Relaxed crystal structures

LaMg2Ni9 (R-3m), relaxed in PBEsol:
{"group": "R-3m", "cell": {"a": 4.833, "c": 23.44}, "sites": [["La", "3a", 0, 0, 0], ["Mg", "6c", 0, 0, 0.1447], ["Ni", "3b", 0, 0, 0.5], ["Ni", "6c", 0, 0, 0.3334], ["Ni", "18h", 0.5011, 0.4989, 0.0854]]}
